Relaxed crystal structures

CsAuS3 (C2/c), relaxed in r2SCAN+rVV10:
{"group": "C2/c", "cell": {"a": 7.037, "b": 12.13, "c": 7.75, "beta": 118.24}, "sites": [["Cs", "4e", 0, 0.0655, 0.25], ["Au", "4c", 0.25, 0.25, 0], ["S", "4e", 0, 0.4073, 0.25], ["S", "8f", 0.2662, 0.3133, 0.2888]]}

CsAuS3 (C2/c), relaxed in r2SCAN+rVV10:
{"group": "C2/c", "cell": {"a": 6.2, "b": 13.44, "c": 7.346, "beta": 113.16}, "sites": [["Cs", "4e", 0.5, 0.3534, 0.25], ["Au", "4e", 0.5, 0.0802, 0.25], ["S", "4e", 0, 0.1859, 0.25], ["S", "8f", 0.271, 0.0928, 0.4299]]}

TlAuS3 (C2/c), relaxed in r2SCAN+rVV10:
{"group": "C2/c", "cell": {"a": 6.351, "b": 11.534, "c": 6.981, "beta": 104.89}, "sites": [["Tl", "4e", 0.5, 0.349, 0.25], ["Au", "4e", 0.5, 0.0799, 0.25], ["S", "4e", 0, 0.1943, 0.25], ["S", "8f", 0.2381, 0.0854, 0.4257]]}

AgS3I (Pmna), relaxed in r2SCAN+rVV10:
{"group": "Pmna", "cell": {"a": 14.179, "b": 4.464, "c": 8.051}, "sites": [["Ag", "4g", 0.25, 0.1803, 0.25], ["I", "4f", 0.3436, 0.5, 0], ["S", "4h", 0, 0.0826, 0.2371], ["S", "8i", 0.1127, 0.8837, 0.1147]]}

CsAuS3 (C2/m), relaxed in r2SCAN+rVV10:
{"group": "C2/m", "cell": {"a": 12.455, "b": 6.938, "c": 8.36, "beta": 123.86}, "sites": [["Cs", "4i", 0.2724, 0, 0.3394], ["Au", "4g", 0, 0.28, 0], ["S", "4i", 0.1384, 0, 0.8197], ["S", "8j", 0.0243, 0.2451, 0.7479]]}

CsAuS3 (P21/m), relaxed in r2SCAN+rVV10:
{"group": "P2_1/m", "cell": {"a": 4.752, "b": 9.229, "c": 6.942, "beta": 110.9}, "sites": [["Cs", "2e", 0.497, 0.25, 0.3912], ["Au", "2a", 0, 0, 0], ["S", "2e", 0.4552, 0.25, 0.8709], ["S", "4f", 0.1836, 0.0709, 0.7486]]}

CsAuS3 (P21/c), relaxed in r2SCAN+rVV10:
{"group": "P2_1/c", "cell": {"a": 5.334, "b": 8.425, "c": 13.551, "beta": 110.44}, "sites": [["Cs", "4e", 0.1355, 0.2468, 0.0605], ["Au", "4e", 0.0837, 0.0295, 0.2825], ["S", "4e", 0.3081, 0.0051, 0.8567], ["S", "4e", 0.451, 0.6809, 0.6695], ["S", "4e", 0.4874, 0.1112, 0.4032]]}

CsAuS3 (P21/m), relaxed in PBEsol:
{"group": "P2_1/m", "cell": {"a": 4.81, "b": 9.218, "c": 6.863, "beta": 111.09}, "sites": [["Cs", "2e", 0.5138, 0.25, 0.3933], ["Au", "2a", 0, 0, 0], ["S", "2e", 0.4538, 0.25, 0.8701], ["S", "4f", 0.1832, 0.0705, 0.7487]]}

CsAuS3 (P21/c), relaxed in PBEsol:
{"group": "P2_1/c", "cell": {"a": 5.219, "b": 8.693, "c": 13.617, "beta": 111.05}, "sites": [["Cs", "4e", 0.1523, 0.249, 0.0677], ["Au", "4e", 0.0879, 0.0204, 0.2798], ["S", "4e", 0.3037, 0.0193, 0.8623], ["S", "4e", 0.4466, 0.6888, 0.6622], ["S", "4e", 0.4856, 0.1063, 0.4062]]}
